Relaxed structures: amorphous Lu48Zr45Ta7 oxide

A learned potential made each cell by melting and quenching, and DFT then relaxed it at 0 K.

A cell of the glass, with its volume free (Lu17O65Ta3Zr16), relaxed in r2SCAN+rVV10:
101
Lattice="10.9939 0 0 0 10.9939 0 0 0 10.9939" pbc="T T T"
Lu 2.704 5.431 0.416
O 4.499 6.702 0.418
O 5.602 1.052 0.627
Zr 9.942 1.103 0.562
O 2.834 1.205 0.616
Zr 6.894 2.797 0.938
O 3.528 9.481 0.941
O 6.669 4.976 0.968
O 9.006 10.316 1.059
O 0.96 4.564 1.418
Ta 8.463 5.769 1.408
O 9.032 3.967 1.526
O 6.145 8.598 1.474
O 0.854 9.717 1.625
Zr 7.051 10.436 1.562
O 1.96 6.982 1.691
O 4.016 4.728 1.96
Zr 4.004 1.02 2.196
O 7.867 1.552 2.228
O 10.607 1.231 2.442
Lu 5.388 6.631 2.442
O 9.975 6.342 2.467
O 5.391 2.663 2.554
Zr 2.327 8.7 2.609
O 7.505 6.608 2.85
Zr 0.912 5.732 3.038
Lu 10.014 9.978 3.005
O 5.521 10.945 3.063
O 2.967 2.259 3.54
O 7.847 10.119 3.489
O 2.906 10.594 3.474
Ta 4.069 3.895 3.617
O 4.047 7.968 3.605
Lu 9.79 2.836 3.665
Lu 6.853 1.391 4.107
O 2.539 4.99 4.215
O 5.29 5.296 4.179
O 1.303 7.602 4.177
O 10.626 4.807 4.412
O 9.439 8.161 4.366
Zr 8.911 6.151 4.508
O 7.984 4.222 4.612
Lu 4.577 9.884 4.699
O 0.18 10.448 4.771
Lu 1.766 0.926 4.907
O 8.784 1.418 4.922
O 5.197 2.893 5.054
O 0.208 2.367 5.296
Lu 3.084 6.843 5.442
Lu 7.681 9.014 5.412
O 7.153 6.745 5.626
O 6.262 10.914 5.783
Zr 6.405 4.681 5.898
O 3.6 0.358 6.041
Lu 10.923 8.41 5.969
O 4.621 8.341 6.199
Zr 9.973 0.631 6.308
O 9.745 6.278 6.386
O 9.318 9.75 6.495
O 4.467 5.471 6.607
Zr 5.194 1.654 6.723
Lu 10.914 4.265 6.689
O 2.005 8.389 6.806
O 6.858 2.87 6.92
O 1.673 5.775 6.962
O 0.964 0.291 7.123
O 7.222 8.629 7.615
O 10.062 2.139 7.713
Zr 5.505 7.253 7.673
O 4.051 2.846 7.785
Lu 3.035 10.068 7.75
O 6.745 5.471 7.929
O 1.454 3.361 8.013
O 8.056 0.508 8.149
Zr 3.084 4.627 8.058
O 10.615 7.78 8.285
Lu 8.732 6.606 8.395
O 5.361 0.64 8.501
Lu 8.143 2.726 8.645
O 9.529 4.564 8.581
Zr 1.472 7.331 8.562
Ta 6.751 10.261 8.566
O 4.879 9.168 8.713
Zr 0.798 1.596 8.759
O 3.832 6.543 8.791
O 2.63 0.643 9.2
O 2.194 8.954 9.547
O 1.343 5.645 9.716
O 6.413 7.253 9.677
Lu 4.301 1.955 9.939
O 6.263 3.176 9.968
O 3.725 4.101 10.017
Lu 5.656 5.264 10.042
O 0.131 0.083 10.188
O 0.032 2.558 10.439
O 6.819 9.955 10.382
Lu 10.663 4.582 10.54
O 8.362 1.985 10.688
O 9.061 6.244 10.683
Zr 5.085 8.485 10.725
Zr 1.909 10.421 10.941

A cell of the glass, with its volume free (Lu18O66Ta2Zr17), relaxed in r2SCAN+rVV10:
103
Lattice="11.1325 0 0 0 11.1325 0 0 0 11.1325" pbc="T T T"
O 3.643 1.609 0.107
O 2.813 9.925 0.062
O 10.982 4.414 0.262
O 4.538 4.765 0.265
O 9.277 9.837 0.503
O 9.915 2.068 0.578
Zr 6.06 6.514 0.662
Lu 9.313 7.689 0.673
Ta 0.613 2.631 0.893
Lu 8.752 4.136 0.871
Lu 7.29 10.537 0.965
O 1.295 0.807 1.127
O 0.455 8.049 1.152
O 7.268 8.271 1.208
O 5.771 1.737 1.499
Lu 1.015 5.872 1.537
Zr 4.178 3.169 1.609
O 2.053 3.795 1.629
Zr 4.01 11.072 1.574
Lu 10.331 0.095 1.679
O 6.887 4.98 1.707
O 9.742 5.929 1.946
O 5.281 7.152 2.35
O 2.663 6.9 2.528
O 5.666 10.281 2.592
O 8.234 3.156 2.662
O 8.449 0.397 2.772
O 3.539 1.6 2.859
O 0.009 2.112 2.905
O 2.817 10.233 2.979
Lu 1.403 8.687 3.114
O 4.781 4.413 3.234
Lu 6.765 8.36 3.405
O 0.054 10.373 3.434
O 9.039 8.351 3.631
Lu 6.536 0.755 3.746
Zr 6.883 4.404 3.691
Zr 4.069 6.346 3.747
Lu 1.733 0.853 3.758
O 0.38 6.616 3.762
Zr 9.426 6.411 3.904
Zr 9.473 2.407 4.079
O 7.347 6.327 4.053
O 9.004 4.43 4.686
O 7.16 2.544 4.836
O 7.18 10.043 4.853
O 5.138 7.747 5.036
O 2.721 5.518 5.054
Lu 9.428 10.02 5.1
O 1.971 8.333 5.216
O 9.399 0.968 5.485
O 10.863 2.983 5.531
Zr 1.093 6.575 5.691
O 5.406 0.966 5.839
O 2.079 1.801 5.774
O 5.853 4.588 5.857
O 10.067 6.422 5.942
Lu 5.433 9.717 6.033
O 0.295 10.531 6.054
O 3.412 10.326 6.213
Ta 6.264 2.777 6.568
Zr 9.913 4.378 6.646
Zr 0.028 1.331 6.821
Lu 2.969 4.361 6.836
Zr 3.52 1.053 6.997
O 0.873 4.963 7.033
Lu 5.67 6.632 6.989
Zr 1.707 9.467 6.95
O 4.437 2.868 7.233
O 8.001 3.669 7.35
O 9.124 9.23 7.302
O 0.586 7.782 7.359
O 3.636 6.229 7.648
O 7.772 6.657 7.571
Zr 9.703 7.427 7.798
O 5.583 8.704 7.813
O 1.681 0.514 7.998
O 10.557 2.978 8.099
O 9.926 0.565 8.195
O 6.601 1.768 8.175
O 9.813 5.414 8.601
O 2.479 8.965 8.816
O 4.046 0.396 8.936
O 5.729 5.365 8.912
Lu 8.631 2.052 8.961
O 2.696 4.11 8.972
Zr 7.681 5.175 9.033
Lu 0.606 4.42 9.304
Lu 9.442 10.151 9.427
Lu 4.486 9.292 9.569
Zr 3.705 5.687 9.695
O 10.251 8.034 9.763
Zr 2.104 0.525 10.099
O 0.403 10.38 10.123
O 7.77 0.392 10.166
Lu 5.656 1.377 10.165
O 1.134 2.363 10.206
O 7.721 3.496 10.234
O 1.764 6.381 10.443
Zr 1.215 8.513 10.4
O 4.688 7.39 10.515
O 7.981 6.238 10.747
O 5.41 10.554 11.064

A cell of the glass, with its volume free (Lu17O65Ta3Zr16), relaxed in r2SCAN+rVV10:
101
Lattice="11.1538 0 0 0 11.1538 0 0 0 11.1538" pbc="T T T"
O 10.072 1.117 0.286
O 0.229 6.229 0.32
O 9.786 8.845 0.252
O 1.272 9.641 0.294
O 1.754 0.95 0.419
O 3.962 10.339 0.496
O 2.543 7.34 0.553
O 7.304 8.626 0.555
O 8.342 3.259 0.778
Zr 5.977 10.149 0.861
O 2.222 4.226 1.064
Lu 4.424 4.515 1.066
O 6.121 5.875 1.35
Zr 0.184 11.087 1.432
Lu 10.439 2.996 1.557
Lu 8.158 5.316 1.647
Lu 3.566 1.241 1.659
Lu 7.138 1.695 1.789
Zr 1.585 6.017 1.844
Lu 2.903 8.954 1.904
Ta 8.807 8.724 2.008
O 5.197 2.822 2.093
O 9.374 6.989 2.287
O 7.557 10.51 2.332
O 5.371 0.276 2.483
O 0.514 1.666 2.598
O 9.141 1.528 2.75
O 3.795 5.904 2.823
O 4.958 8.844 2.759
O 10.238 9.774 2.77
O 1.761 10.479 2.786
O 9.447 4.183 3.097
O 1.536 7.789 3.089
Zr 5.732 6.838 3.172
O 7.364 8.273 3.368
O 2.969 2.048 3.545
O 1.082 5.152 3.68
O 7.188 5.484 3.696
O 7.018 2.487 3.91
Zr 6.247 10.008 3.92
Ta 8.846 2.581 4.241
Lu 4.94 2.214 4.265
Zr 0.582 9.158 4.257
Zr 1.195 1.777 4.497
Lu 10.393 5.466 4.719
Lu 3.044 5.064 4.765
O 10.721 3.064 4.983
O 10.441 7.678 4.955
O 0.533 11.141 4.989
O 5.165 0.222 5.071
O 4.995 4.11 5.184
O 5.617 6.911 5.221
Zr 6.712 5.106 5.626
O 8.847 1.272 5.713
O 2.336 3.228 5.767
O 8.507 3.98 5.794
O 1.665 9.009 5.977
O 6.734 9.597 5.996
O 8.075 6.718 6.432
O 3.051 6.093 6.542
O 2.988 0.587 6.642
O 10.203 9.71 6.847
O 0.549 1.775 6.884
O 10.806 5.824 6.883
Zr 9.809 7.68 6.942
Zr 9.871 2.641 6.964
Zr 4.907 10.744 7.014
Lu 0.865 10.728 7.134
Lu 8.313 10.814 7.158
Zr 6.447 7.747 7.253
Ta 2.463 2.281 7.422
Lu 2.629 7.923 7.438
O 4.603 8.744 7.406
O 5.874 5.558 7.556
O 6.431 0.58 7.781
O 4.187 2.875 7.975
O 8.197 8.78 8.119
Lu 3.668 5.046 8.31
O 9.321 1.212 8.4
O 9.59 3.846 8.511
O 1.785 3.864 8.579
O 1.678 9.421 8.855
O 1.768 1.175 8.979
Lu 0.002 5.266 9.031
O 4.239 11.069 8.998
O 1.899 6.626 9.075
O 10.356 7.415 9.056
O 6.555 7.382 9.28
Lu 5.492 1.738 9.472
O 7.176 3.07 9.53
Lu 6.674 5.203 9.569
Zr 9.096 2.489 10.024
Zr 8.453 7.885 10.048
O 4.687 4.927 10.147
Zr 2.575 10.815 10.088
Lu 1.848 2.862 10.545
Zr 0.892 7.857 10.465
O 10.905 3.523 10.648
O 8.444 5.981 10.635
O 3.934 2.279 10.921
O 6.599 0.596 11.075

A cell of the glass, with its volume free (Lu18O64Ta2Zr16), relaxed in r2SCAN+rVV10:
100
Lattice="11.0366 0 0 0 11.0366 0 0 0 11.0366" pbc="T T T"
Lu 9.539 8.671 0.342
O 2.864 6.815 0.509
Zr 6.89 10.894 0.614
O 10.868 7.07 0.716
Ta 3.998 3.74 0.922
O 3.031 9.528 0.935
Zr 3.732 0.483 1.017
O 10.638 1.833 1.145
Lu 7.021 5.356 1.103
O 9.238 4.334 1.416
O 8.358 7.181 1.434
Ta 4.212 7.994 1.392
O 11.033 10.012 1.486
O 8.249 9.937 1.726
O 2.937 2.296 1.754
O 5.798 3.738 1.964
O 0.596 4.923 1.962
O 5.625 0.793 2.083
O 5.549 9.271 2.076
O 5.526 6.666 2.168
O 3.493 4.834 2.42
Zr 9.833 6.109 2.437
Lu 9.672 0.209 2.734
Zr 10.601 3.135 2.751
Lu 1.594 9.295 2.773
O 2.956 0.003 2.933
O 8.743 2.11 3.025
O 3.141 7.792 2.987
O 7.701 5.427 3.175
Lu 7.143 7.833 3.167
Lu 6.688 2.334 3.344
O 0.415 7.41 3.282
Lu 2.059 5.916 3.56
O 0.254 1.298 3.849
Lu 2.535 1.981 3.865
Lu 5.167 5.019 3.859
Lu 4.832 10.419 3.911
O 1.299 3.768 4.22
O 9.847 4.549 4.182
O 9.087 7.243 4.318
O 4.379 3 4.383
O 8.94 10.523 4.646
O 6.377 9.139 4.751
O 6.245 0.812 4.888
O 6.468 6.52 4.917
O 0.949 9.587 4.969
O 6.783 3.675 5.169
Zr 8.019 5.292 5.248
O 3.796 6.02 5.223
Zr 10.8 7.821 5.239
O 3.525 0.7 5.425
O 3.815 9.074 5.427
O 1.051 6.284 5.652
Lu 10.588 0.227 5.847
Zr 0.124 4.25 5.825
Zr 7.325 10.453 5.964
Lu 5.266 7.676 6.123
Lu 5.068 2.152 6.21
O 10.793 2.375 6.496
Zr 2.735 10.309 6.542
O 9.698 5.493 6.637
O 10.168 8.886 6.803
Lu 2.723 5.843 7.094
O 8.82 0.116 7.315
O 1.104 0.25 7.336
O 1.512 4.105 7.306
O 7.065 8.826 7.34
O 6.044 0.288 7.538
O 7.236 5.556 7.48
O 3.229 2.034 7.69
Zr 1.16 2.194 8.01
O 4.294 7.533 8.051
O 4.404 4.959 8.221
O 3.742 10.301 8.239
O 5.813 2.532 8.388
Zr 9.011 9.228 8.397
O 8.402 3.325 8.637
Zr 9.089 5.561 8.637
Lu 7.681 1.35 8.674
Zr 6.28 4.42 8.847
Lu 5.534 9.214 8.968
Zr 4.271 1.147 9.122
O 1.941 6.416 9.103
O 9.195 7.451 9.315
O 10.922 1.938 9.496
O 10.612 4.803 9.798
Zr 3.894 6.341 9.78
O 10.266 10.001 9.769
O 7.537 9.81 9.938
O 7.765 5.124 10.156
O 2.528 0.793 10.311
O 5.136 10.76 10.535
O 5.102 7.818 10.621
Lu 9.444 3.103 10.68
O 5.229 4.958 10.73
Lu 0.484 0.348 10.811
O 2.656 4.361 10.759
O 7.862 1.437 10.852
O 4.633 2.199 10.887
Zr 1.049 5.742 10.894

A cell of the glass, with its volume free (Lu17O65Ta3Zr16), relaxed in r2SCAN+rVV10:
101
Lattice="11.1181 0 0 0 11.1181 0 0 0 11.1181" pbc="T T T"
O 2.607 7.22 0.233
O 9.547 1.029 0.255
O 10.884 9.096 0.347
Zr 6.618 4.738 0.404
O 10.835 3.582 0.539
O 7.941 9.126 0.513
Lu 9.307 7.476 0.577
O 4.87 5.895 0.712
Zr 3.371 10.621 0.87
O 1.491 11.058 1.323
O 7.364 6.465 1.444
Zr 8.475 10.868 1.367
O 8.269 3.638 1.536
Zr 5.379 7.626 1.707
O 5.63 3.544 1.847
O 6.895 0.509 2.032
Lu 2.345 5.982 1.986
O 4.117 9.288 2.241
O 4.041 0.798 2.27
Zr 10.173 4.012 2.341
Lu 0.322 9.628 2.402
O 2.589 3.915 2.478
O 9.629 7.74 2.774
Zr 4.037 2.717 2.902
O 1.446 7.811 2.919
O 0.407 5.386 2.98
O 9.719 10.79 2.978
O 3.967 6.903 3.138
O 6.623 8.588 3.064
O 11.038 2.637 3.391
Lu 5.582 10.68 3.4
Zr 7.847 6.984 3.496
Lu 6.941 3.659 3.635
O 8.807 5.044 3.877
O 6.225 5.823 3.893
O 1.649 10.174 4.041
Zr 2.913 8.495 4.222
Lu 11.042 7.091 4.348
O 4.709 3.964 4.438
O 5.654 1.603 4.492
O 8.455 2.212 4.519
O 2.736 2.178 4.601
Lu 1.3 3.908 4.614
Lu 10.311 1.055 4.676
O 4.06 10.214 4.928
O 2.717 5.659 4.972
Ta 4.613 5.886 5
Zr 2.483 0.358 5.46
O 7.885 7.55 5.462
O 10.144 8.994 5.479
O 6.682 10.243 5.452
O 4.457 7.752 5.588
O 11.019 5.485 5.7
O 1.523 7.87 5.682
Zr 7.152 1.438 5.848
Lu 9.272 4.217 5.907
O 10.832 2.777 6.025
O 7.021 3.588 6.033
Ta 8.321 9.294 5.978
O 0.61 0.239 6.172
O 8.913 0.188 6.23
Lu 4.008 3.127 6.415
O 5.046 5.259 6.77
Zr 4.865 9.465 6.824
O 2.16 4.028 6.861
Lu 0.56 9.352 7.013
O 2.813 1.499 7.133
Lu 1.525 6.063 7.098
O 2.822 9.867 7.148
O 5.218 0.037 7.813
O 7.519 1.752 7.822
O 8.542 5.156 7.759
O 8.113 9.361 7.791
Lu 0.844 2.629 7.899
Zr 6.572 4.276 8.056
O 5.104 2.916 8.245
O 11.026 7.441 8.187
Zr 9.007 0.348 8.353
O 5.514 8.322 8.379
O 0.031 4.701 8.494
O 2.539 7.119 8.7
O 10.673 10.377 8.713
Lu 3.121 0.193 8.807
O 9.977 2.038 8.96
Ta 9.862 5.996 9.009
O 1.59 1.448 9.549
Lu 6.025 1.356 9.456
O 6.032 5.508 9.562
O 8.513 7.503 9.606
Zr 7.099 8.901 9.703
Lu 4.392 6.92 9.805
O 7.579 10.94 9.764
O 7.119 3.15 10.145
Zr 1.244 7.935 10.12
O 2.182 9.832 10.165
O 4.403 0.452 10.543
O 8.85 5.095 10.463
Lu 0.339 0.148 10.593
O 10.961 6.527 10.648
Zr 9.254 3.016 10.66
O 5.397 8.482 10.971

A cell of the glass, with its volume free (Lu18O66Ta2Zr17), relaxed in r2SCAN+rVV10:
103
Lattice="11.0501 0 0 0 11.0501 0 0 0 11.0501" pbc="T T T"
O 8.735 5.048 0.033
O 10.806 0.849 0.189
O 8.589 9.265 0.539
Lu 9.603 7.207 0.569
O 4.221 9.06 0.551
O 6.455 10.732 0.564
O 2.866 2.671 0.807
O 5.432 6.158 0.78
Ta 6.962 4.964 1.09
Lu 9.599 3.025 1.187
Lu 6.456 8.56 1.163
Lu 1.595 4.56 1.376
O 0.048 5.985 1.527
Lu 9.899 10.634 1.644
O 6.266 3.127 1.713
O 7.819 6.864 1.712
O 4.344 0.417 1.804
O 8.474 1.268 1.773
O 10.754 8.65 1.926
O 2.52 7.363 1.986
Zr 6.546 0.888 2.168
O 0.375 2.996 2.388
O 8.344 4.29 2.515
Lu 3.096 9.667 2.635
Lu 4.386 6.405 2.738
Zr 3.415 2.014 2.773
O 3.438 4.279 2.827
O 5.142 8.406 2.896
O 1.934 0.598 2.979
O 6.21 5.36 3.088
Zr 0.604 7.235 3.054
O 7.059 10.335 3.314
O 5.265 1.84 3.659
O 10.264 0.253 3.788
Lu 8.204 6.128 3.764
Zr 6.491 3.501 3.937
Zr 0.484 1.902 4.064
O 1.478 5.613 4.166
O 1.479 8.733 4.211
O 10.143 6.742 4.361
O 7.928 2.228 4.592
O 2.408 2.587 4.611
O 3.792 9.799 4.614
Zr 5.701 9.25 4.726
Zr 3.148 4.555 4.9
O 3.893 6.482 4.858
O 7.168 7.693 4.948
Lu 8.277 0.16 5.026
O 10.536 3.477 5.146
O 5.056 3.993 5.366
O 7.707 4.695 5.432
Lu 0.216 10.03 5.376
Lu 0.17 5.475 5.846
Lu 2.858 8.097 5.841
O 9.294 9.398 5.796
O 6.326 10.845 5.79
O 0.701 0.986 5.971
Zr 8.905 3.12 6.305
Zr 8.269 7.85 6.601
O 4.833 8.604 6.625
O 2.041 4.235 6.666
O 8.991 1.199 6.8
O 9.899 6.753 7.05
Lu 6.135 4.629 7.141
O 1.649 6.696 7.118
O 1.285 9.23 7.069
Zr 1.793 2.207 7.191
O 3.304 0.908 7.319
Lu 5.39 0.539 7.506
O 6.43 2.445 7.474
O 6.586 6.687 7.628
O 10.639 3.219 7.822
O 7.235 9.145 7.776
O 8.197 4.112 8.122
O 4.363 4.608 8.37
Zr 0.102 7.863 8.424
Ta 5.5 8.061 8.377
Zr 2.455 5.32 8.502
Lu 2.333 10.31 8.617
O 0.995 0.968 8.709
Lu 9.907 0.967 8.704
O 10.066 9.845 8.665
O 3.888 7.176 8.868
O 4.595 9.993 8.891
O 2.326 3.142 9.101
O 7.765 0.426 9.237
O 0.415 5.822 9.183
Zr 7.157 2.454 9.363
Zr 9.935 4.442 9.356
O 9.37 7.597 9.528
Zr 8.253 9.482 9.579
O 5.214 1.652 9.813
O 1.505 8.499 9.753
O 6.476 8.304 10.046
O 9.062 2.588 10.064
Lu 4.258 3.647 10.337
O 6.411 4.063 10.419
O 2.618 0.171 10.592
Zr 1.397 1.834 10.6
O 2.782 5.332 10.676
O 0.244 3.625 10.847
Zr 4.605 10.92 10.804
Lu 2.991 7.498 10.89
